Relaxed structures from a DFT study of the gas-phase abstraction Ru(C2H5)Cp(CO)2 + H → Ru(CH3CH)Cp(CO)2 + H2

They can include metastable forms and fragments. Learned potentials proposed many of the starting structures.

The reactants' complex (9 C, 11 H, 2 O and 1 Ru atoms, doublet), relaxed in ωB97X-D3(BJ):
23
pbc="F F F"
Ru -0.672 0.316 -0.06
C 1.204 0.717 -0.986
H 1.169 1.638 -1.589
H 1.914 0.921 -0.167
C 1.723 -0.426 -1.858
H 1.062 -0.615 -2.72
H 1.801 -1.374 -1.301
H 2.727 -0.202 -2.261
C -1.877 -1.331 0.908
H -2.857 -1.642 0.547
C -1.627 -0.335 1.883
H -2.38 0.257 2.402
C -0.201 -0.242 2.069
H 0.314 0.414 2.769
C 0.408 -1.205 1.22
H 1.48 -1.374 1.12
C -0.611 -1.866 0.479
H -0.462 -2.667 -0.244
C -1.399 0.3 -1.774
O -1.846 0.268 -2.83
C -0.883 2.162 0.066
O -1.004 3.299 0.166
H 2.017 2.986 2.162
